Relaxed structures: Si0.65625Ge0.3125Sn0.03125/Si0.875Ge0.125 on Si0.875Ge0.125(001)

Each layer is strained to the substrate's lattice, and an alloy is one quasirandom cell.

Bulk Si0.65625Ge0.3125Sn0.03125, strained in its (001) plane (10 Ge, 21 Si and 1 Sn atoms), relaxed in r2SCAN+rVV10:
32
Lattice="7.7202 0 0 0 7.7202 0 0 0 11.1584" pbc="T T T"
Ge 0 3.861 0.635
Ge 0.004 0.001 0.687
Si 3.857 0.087 0.831
Ge 3.86 3.774 0.779
Si 1.924 0.016 2.131
Si 5.796 0.016 2.131
Ge 1.894 3.848 2.158
Ge 5.827 3.848 2.158
Si 1.891 1.895 3.521
Si 5.827 1.898 3.526
Si 1.908 5.827 3.501
Si 5.811 5.824 3.507
Si 0.002 1.891 4.874
Ge 3.856 1.92 4.899
Si 0.003 5.831 4.872
Ge 3.856 5.801 4.901
Ge 0.026 3.846 6.218
Si 0.001 0.016 6.255
Si 3.86 0.001 6.324
Si 3.836 3.859 6.296
Si 1.903 0.015 7.636
Si 5.818 0.016 7.637
Si 1.927 3.842 7.66
Ge 5.791 3.842 7.662
Si 1.909 1.917 9.037
Si 1.823 5.798 8.952
Si 5.898 5.824 8.975
Si 5.813 1.894 9.058
Si 0.004 1.917 10.414
Ge 3.857 1.885 10.448
Si 0.005 5.804 10.406
Sn 3.855 5.829 10.444

A superlattice of the two layers (22 Ge, 73 Si and 1 Sn atoms), relaxed in r2SCAN:
96
Lattice="7.7202 0 0 0 7.7202 0 0 0 33.1012" pbc="T T T"
Ge 3.862 3.892 0.709
Ge 7.718 3.859 0.678
Si 3.865 7.688 0.743
Ge 7.715 7.719 0.727
Ge 1.922 3.867 2.149
Si 1.954 7.711 2.109
Si 5.766 7.71 2.125
Ge 5.798 3.868 2.152
Si 1.928 1.889 3.484
Si 5.792 1.896 3.495
Si 1.911 5.829 3.511
Si 5.809 5.822 3.523
Si 0.004 1.886 4.816
Ge 3.855 1.918 4.908
Si 0.004 5.83 4.877
Ge 3.855 5.801 4.913
Si 0.002 0.028 6.237
Ge 0.027 3.829 6.201
Si 3.86 0.001 6.331
Si 3.835 3.857 6.302
Si 1.898 0.02 7.631
Si 5.823 0.021 7.632
Si 1.923 3.837 7.657
Ge 5.795 3.838 7.661
Si 1.819 5.799 8.945
Si 1.908 1.916 9.037
Si 5.901 5.827 8.971
Si 5.813 1.891 9.061
Si 0.006 1.916 10.412
Si 0.007 5.806 10.402
Sn 3.854 5.835 10.447
Ge 3.855 1.881 10.451
Ge 0.008 0.002 11.844
Ge 0.001 3.861 11.788
Ge 3.86 3.77 11.94
Si 3.853 0.092 12.007
Si 1.914 0.022 13.309
Si 5.806 0.022 13.293
Ge 1.889 3.844 13.317
Ge 5.832 3.843 13.315
Si 1.873 1.904 14.705
Si 5.846 1.9 14.697
Si 1.903 5.821 14.662
Si 5.817 5.824 14.654
Ge 3.862 1.923 16.044
Ge 3.863 5.801 16.04
Si 7.717 5.807 16.037
Si 7.717 1.918 16.1
Si 3.865 3.863 17.437
Si 7.715 3.88 17.404
Si 7.718 7.703 17.436
Si 3.862 0 17.459
Si 1.922 3.872 18.764
Si 5.798 3.87 18.783
Si 1.924 7.71 18.792
Si 5.796 7.712 18.799
Si 1.901 1.94 20.108
Si 5.819 1.934 20.131
Si 1.931 5.781 20.148
Si 5.788 5.788 20.159
Si 0.011 1.937 21.5
Ge 3.849 1.937 21.493
Si 0.005 5.784 21.503
Si 3.855 5.783 21.515
Si 0.03 7.719 22.841
Si 0.006 3.862 22.866
Si 3.855 3.877 22.893
Si 3.83 7.703 22.868
Ge 5.798 0.019 24.218
Si 5.798 3.842 24.219
Si 1.923 3.866 24.241
Si 1.922 7.714 24.241
Si 1.905 1.933 25.583
Si 5.816 1.956 25.604
Si 1.925 5.788 25.61
Ge 5.794 5.761 25.634
Si 0.006 1.939 26.973
Ge 3.855 1.937 26.971
Si 0.03 5.783 26.997
Si 3.829 5.785 26.995
Si 0.005 0.001 28.324
Si 3.855 7.701 28.35
Si 0.011 3.86 28.352
Si 3.849 3.88 28.369
Si 1.923 0 29.693
Si 1.928 3.861 29.726
Si 5.792 3.868 29.703
Si 5.797 7.714 29.682
Si 5.808 1.921 31.034
Si 1.912 1.917 31.053
Si 1.927 5.804 31.067
Si 5.793 5.801 31.059
Ge 3.865 1.894 32.431
Si 7.715 1.917 32.403
Si 3.863 5.824 32.419
Si 7.718 5.803 32.408
